Relaxed surfaces of Lu2MoO6 (C2/c)

Miller indices refer to the conventional cell with roughly a = 16.1 Å, b = 10.8 Å, c = 5.2 Å, beta = 108.5°. A slab's termination, or an adsorbate's site, needn't be the most stable one. Unless it was free, the lattice is the bulk crystal's, which may come from another functional.

A (110) slab (16 Lu, 8 Mo and 48 O atoms), relaxed in r2SCAN:
72
Lattice="5.2581 0 0 2.602 9.404 0 0 0 36.3075" pbc="T T F"
O 3.604 9.346 7.674
O 2.825 1.642 8.885
Mo 1.788 0.194 9.139
O 5.264 8.076 9.499
O 0.349 0.433 10.344
O 5.644 4.065 10.257
Lu 4.168 2.178 10.531
Lu 6.547 8.143 11.3
O 3.036 0.65 11.356
O 2.044 5.944 11.675
Mo 1.2 4.31 11.772
O 2.722 3.314 11.875
O 5.46 2.458 12.336
Lu 1.406 0.675 12.756
O 2.682 8.403 12.861
O 5.207 4.861 13.015
O 5.282 7.989 13.042
Lu 3.724 6.565 13.386
Lu 4.22 2.858 14.094
O 2.737 1.322 14.329
O 2.683 4.673 14.276
O 5.341 1.049 14.712
Lu 6.583 8.783 14.658
O 2.619 7.022 15.208
O 5.297 6.278 15.306
Mo 1.462 5.196 15.538
O 5.888 3.607 15.568
Lu 1.539 1.38 16.203
O 5.16 8.828 16.381
O 3.268 2.982 16.492
Lu 3.921 7.148 16.958
O 7.739 8.989 17.13
O 2.114 5.422 17.185
O 4.744 5.085 17.748
O 5.34 2.134 17.946
Mo 4.09 3.445 18.008
Mo 6.372 9.087 18.299
O 2.52 0.993 18.361
O 5.718 7.447 18.56
O 3.09 7.11 19.123
O 2.723 3.543 19.177
Lu 6.541 5.384 19.349
O 4.592 0.146 19.816
O 5.302 3.704 19.927
Lu 1.062 1.748 20.105
O 4.574 8.925 20.739
Mo 3.742 7.335 20.769
O 5.165 6.254 21.001
O 2.585 5.509 21.1
O 2.519 2.078 21.595
Lu 3.879 3.749 21.649
O 5.123 1.806 21.979
O 2.521 7.859 22.031
Lu 3.64 0.269 22.213
Lu 6.738 5.966 22.921
O 5.18 4.543 23.266
O 5.255 7.67 23.292
O 2.522 4.128 23.447
Lu 1.196 2.453 23.552
O 2.4 0.67 23.972
O 7.74 9.217 24.433
Mo 4.004 8.221 24.535
O 3.16 6.588 24.633
O 4.824 2.478 24.952
Lu 3.915 4.389 25.008
Lu 3.692 0.949 25.777
O 2.253 2.695 25.964
O 4.818 8.466 26.051
O 5.198 4.456 26.808
Mo 0.814 2.933 27.169
O 5.035 1.486 27.422
O 1.6 3.185 28.634

A (42-1) slab (32 Lu, 16 Mo and 96 O atoms), relaxed in r2SCAN:
144
Lattice="9.7719 0 0 -3.1818 14.7823 0 0 0 28.0517" pbc="T T F"
O 6.792 1.922 7.622
O 2.276 6.886 7.947
O 4.801 4.935 8.373
O -1.303 13.572 8.489
O 7.585 4.638 8.624
O 0.003 9.768 8.7
O 5.498 11.213 8.68
O 1.124 2.43 8.938
O 6.595 7.311 8.918
O 8.33 0.015 8.959
O 2.81 9.433 9.07
O 2.156 12.003 9.084
Mo 6.894 1.383 9.212
Mo 6.181 5.529 9.22
Lu -2.142 11.744 9.257
O 2.701 14.596 9.395
Lu 0.67 0.337 9.474
Lu 3.194 2.805 9.519
Lu 0.628 13.738 9.477
Lu -0.221 3.893 9.593
Mo 2.402 6.669 9.617
Mo 1.446 10.41 9.577
Lu 4.433 12.862 9.635
Lu -1.19 8.109 9.685
Lu 5.123 9.364 9.656
O 2.047 4.888 9.752
O 5.476 2.409 10.008
O 4.069 7.273 10.081
O 7.295 9.704 10.124
O 2.883 0.745 10.154
O 8.248 2.31 10.176
O 0.917 7.558 10.225
O -0.144 11.941 10.354
O 6.493 12.962 10.473
O 8.402 6.029 10.652
O 5.776 5.2 10.956
O 4.062 10.851 11.046
O 1.331 10.046 11.35
O 3.21 3.011 11.542
O 0.422 0.56 11.623
O 0.07 4.009 11.674
O 1.38 13.841 11.745
O 5.713 8.768 11.809
O 4.123 13.561 11.846
O -1.059 8.429 11.885
O 2.505 6.475 12.063
Lu 5.36 3.134 12.207
O 6.882 1.337 12.275
Mo 7.314 9.472 12.341
O -1.953 11.177 12.29
Lu 2.564 0.952 12.35
Mo 8.305 5.563 12.391
Lu 4.619 6.709 12.445
Lu 0.234 11.922 12.457
Lu 6.599 13.331 12.546
Lu 9.065 2.129 12.561
Lu 1.209 8.075 12.601
Mo 2.826 14.56 12.592
O 7.539 3.96 12.737
Lu 2.001 4.42 12.674
Mo 3.81 10.646 12.824
O 3.333 8.921 12.947
O -1.041 13.639 13.023
O 7.025 6.572 13.109
O 4.587 1.288 13.24
O 4.265 4.695 13.248
O -0.005 6.183 13.224
O 2.429 11.693 13.219
O 5.427 11.361 13.251
O 1.319 2.302 13.49
O 0.048 9.983 13.738
O 8.749 0.105 13.961
O 7.058 9.218 14.091
O 2.805 14.122 14.314
O 4.715 7.021 14.562
O 6.04 3.14 14.828
O 1.769 4.629 14.803
O 1.447 8.035 14.812
O 0.424 12.412 14.833
O -2.575 12.744 14.8
O 8.781 2.751 14.943
O 3.894 10.466 15.028
O 2.701 0.402 15.104
Mo -0.958 13.459 15.227
O 8.267 5.363 15.314
Lu 4.033 4.903 15.377
Lu 4.826 1.248 15.451
Lu 6.741 7.194 15.491
Mo 0.026 9.546 15.46
Lu 6.026 10.774 15.506
Lu 1.415 2.614 15.607
Lu 2.619 12.183 15.595
Mo 7.501 3.761 15.661
Lu 3.47 8.371 15.701
Mo 5.31 14.634 15.711
Lu 0.674 6.189 15.844
O -0.848 7.986 15.777
O 4.805 12.929 15.761
O 3.529 2.848 15.988
O 0.321 0.555 16.242
O 7.094 0.894 16.167
O -1.271 10.545 16.206
O 1.472 10.265 16.307
O 5.965 5.314 16.378
O 5.612 8.764 16.428
O 2.824 6.313 16.51
O 1.521 14.059 16.702
O -1.209 13.254 17.006
O 0.258 4.123 17.096
O 7.404 3.294 17.4
O 6.132 11.144 17.579
O 2.997 12.164 17.697
O 5.118 1.765 17.827
O 7.558 7.013 17.876
O 3.151 8.578 17.898
O 5.329 14.402 17.928
O 1.965 2.05 17.971
O 0.558 6.914 18.043
O 3.987 4.435 18.3
Lu 7.225 1.214 18.367
Mo 3.632 2.654 18.435
Lu -1.58 11.243 18.416
Lu -2.27 14.742 18.396
Lu 6.255 5.43 18.459
Lu 2.84 6.519 18.532
Mo 1.407 13.695 18.474
Lu 5.364 8.986 18.578
Lu 2.224 10.367 18.575
O 0.151 9.51 18.657
Mo -0.147 3.794 18.831
Mo -0.86 7.94 18.84
Lu 4.994 12.362 18.794
O 0.697 12.103 18.968
O 0.042 14.672 18.982
O 9.212 2.012 19.133
O 4.91 6.893 19.114
O 7.476 9.308 19.092
O 8.222 4.685 19.427
O -2.646 12.892 19.372
O 2.849 14.337 19.351
O 4.156 10.533 19.562
O 1.233 4.388 19.679
O 3.758 2.437 20.105
O -0.758 7.402 20.43

A (221) slab (32 Lu, 16 Mo and 96 O atoms), relaxed in r2SCAN:
144
Lattice="9.7574 0 0 3.2449 14.7685 0 0 0 28.08" pbc="T T F"
O 9.43 3.95 7.748
O 8.619 13.616 7.7
O 1.585 6.371 8.487
O 6.874 1.458 8.705
O 0.638 1.65 8.749
O 6.933 4.186 8.696
O 4.341 3.004 8.914
O 11.657 9.237 8.894
O 5.744 10.633 8.904
O 2.921 13.2 8.884
O 6.324 14.149 8.9
O 9.025 8.007 8.99
Mo 9.818 3.575 9.341
Mo 8.274 13.785 9.349
Mo 6.079 2.85 9.441
Mo 10.779 7.741 9.405
Lu 8.77 0.398 9.466
Lu 2.645 1.424 9.466
Lu 4.933 12.542 9.467
Lu 7.581 9.861 9.643
O 1.86 3.725 9.669
Lu 3.407 5.249 9.714
Lu 4.312 9.147 9.748
Lu 11.353 11.725 9.679
Lu 7.204 6.201 9.805
O 6.3 8.167 9.933
O 10.096 13.597 9.899
O 7.757 12.204 10.138
O 3.242 7.304 10.225
O 4.773 0.656 10.281
O 9.153 5.092 10.254
O 3.421 11.012 10.311
O 8.725 2.48 10.433
O 5.381 5.231 10.404
O 9.773 10.197 10.604
O 4.421 14.766 10.76
O 10.59 7.348 11.186
O 6.177 2.731 11.268
O 2.818 2.061 11.631
O 5.3 12.433 11.613
O 8.48 0.102 11.696
O 7.507 10.034 11.759
O 3.055 4.998 11.877
O 7.342 6.517 11.874
O 4.406 9.147 11.919
O 11.405 12.212 11.866
O 8.883 13.698 12.317
O 10.423 3.753 12.403
Lu 2.945 7.488 12.403
Mo 9.719 9.775 12.392
Lu 3.713 11.116 12.443
Lu 7.242 12.094 12.442
Lu 4.926 1.237 12.476
Lu 9.245 5.799 12.52
Lu 6.343 8.314 12.49
Mo 4.694 14.442 12.493
Mo 2.423 3.479 12.648
Lu 5.753 4.9 12.603
O 11.474 9.532 12.637
Mo 10.648 13.705 12.565
Lu 8.486 2.304 12.672
O 6.437 14.467 12.825
O 7.757 4.24 13.127
O 4.81 6.799 13.173
O 9.004 8.324 13.153
O 0.734 1.1 13.304
O 4.431 3.24 13.306
O 6.873 0.948 13.407
O 9.265 11.204 13.37
O 3.778 13.201 13.452
O 1.515 6.135 13.65
O 5.808 10.743 13.792
O 10.937 13.302 14.288
O 2.228 3.141 14.43
O 3.21 10.844 14.628
O 6.628 8.328 14.673
O 7.481 12.841 14.71
O 9.069 6.036 14.774
O 3.01 8.176 14.776
O 4.497 0.952 14.927
O 8.691 2.477 14.907
O 5.744 5.036 14.953
O 10.308 9.578 15.255
Mo 1.32 5.797 15.432
Lu 5.015 6.972 15.408
O 5.272 14.513 15.443
Lu 7.748 4.376 15.477
Mo 6.097 10.34 15.515
Lu 7.158 0.962 15.59
Lu 4.256 3.477 15.56
Lu 8.575 8.039 15.604
Mo 2.294 9.602 15.587
Lu 9.504 11.951 15.638
Lu 3.275 12.929 15.637
Lu 0.798 1.788 15.677
O 3.077 5.524 15.677
Mo 7.026 14.269 15.688
O 7.862 10.347 15.763
O 9.095 0.13 16.161
O 6.158 2.759 16.206
O 10.446 4.278 16.203
O 5.34 11.833 16.213
O 9.238 14.01 16.321
O 10.683 7.215 16.449
O 5.02 9.174 16.384
O 11.445 11.612 16.467
O 7.324 6.545 16.812
O 2.91 1.928 16.894
O 2.567 9.279 17.32
O 6.972 13.847 17.476
O 4.776 6.796 17.647
O 8.12 4.045 17.676
O 4.347 4.184 17.826
O 8.728 8.621 17.799
O 3.567 13.033 17.769
O 0.501 1.973 17.855
O 8.988 11.84 17.942
O 7.2 1.109 18.147
O 6.649 10.448 18.181
Lu 9.188 0.129 18.332
Lu 6.296 3.075 18.275
Lu 10.094 4.027 18.366
O 1.883 5.551 18.411
Lu 5.392 12.32 18.401
Lu 9.164 14.184 18.437
Mo 7.422 6.427 18.639
Lu 10.856 7.852 18.614
Lu 4.731 8.878 18.614
Lu 11.812 11.502 18.613
Mo 2.721 1.535 18.675
Mo 3.683 5.701 18.739
Mo 8.472 10.259 18.731
O 4.475 1.269 19.09
O 1.843 0.039 19.186
O 9.16 6.272 19.166
O 10.422 9.896 19.18
O 4.067 10.845 19.195
O 11.001 13.412 19.176
O 3.105 7.626 19.331
O 6.568 5.09 19.384
O 6.627 7.818 19.375
O 2.158 2.906 19.593
O 4.071 5.326 20.332
O 8.126 10.428 20.38

A (100) slab (16 Lu, 8 Mo and 48 O atoms), relaxed in r2SCAN:
72
Lattice="5.2581 0 0 0 10.865 0 0 0 30.2369" pbc="T T F"
O 0.766 4.986 7.609
O 3.395 5.879 7.609
O 2.444 2.815 7.774
O 5.073 8.05 7.774
Mo 1.48 3.969 8.751
Mo 4.109 6.896 8.751
Lu 3.746 1.488 8.975
Lu 1.117 9.377 8.975
O 0.065 3.043 9.499
O 2.694 7.822 9.499
O 5.254 0.172 9.728
O 2.625 10.693 9.728
O 2.265 5.042 10.022
O 4.894 5.823 10.022
O 2.779 2.499 10.432
O 0.15 8.366 10.432
Lu 1.278 1.152 11.269
Lu 4.022 4.045 11.258
Lu 1.393 6.82 11.258
Lu 3.907 9.713 11.269
O 5.252 2.554 12.332
O 2.623 8.311 12.332
O 0.526 5.115 12.523
O 3.155 5.75 12.523
O 2.656 0.218 12.627
O 0.027 10.647 12.627
O 2.581 3.079 13.005
O 5.21 7.786 13.005
Mo 1.18 3.937 13.704
Mo 3.809 6.928 13.704
Lu 4.119 1.297 13.787
Lu 1.49 9.568 13.787
O 5.163 3.207 14.767
O 2.534 7.658 14.767
O 1.964 4.9 15.001
O 4.593 5.965 15.001
O 0.638 0.533 15.236
O 3.267 10.332 15.236
O 2.697 2.226 15.47
O 0.068 8.639 15.47
Lu 3.741 4.136 16.45
Lu 1.112 6.729 16.45
Mo 1.422 1.495 16.533
Mo 4.051 9.37 16.533
O 0.021 2.354 17.232
O 2.65 8.511 17.232
O 5.204 5.214 17.61
O 2.575 5.651 17.61
O 2.076 0.317 17.714
O 4.705 10.548 17.714
O 2.608 2.878 17.905
O 5.237 7.987 17.905
Lu 3.838 1.388 18.979
Lu 1.324 4.281 18.968
Lu 3.953 6.584 18.968
Lu 1.209 9.477 18.979
O 5.081 2.934 19.805
O 2.452 7.931 19.805
O 0.337 0.391 20.215
O 2.966 10.474 20.215
O 2.606 5.261 20.509
O 5.235 5.604 20.509
O 2.537 2.389 20.738
O 5.166 8.476 20.738
Lu 4.114 3.944 21.262
Lu 1.485 6.921 21.262
Mo 1.122 1.464 21.486
Mo 3.751 9.401 21.486
O 0.158 2.618 22.463
O 2.787 8.247 22.463
O 1.836 0.447 22.628
O 4.465 10.418 22.628
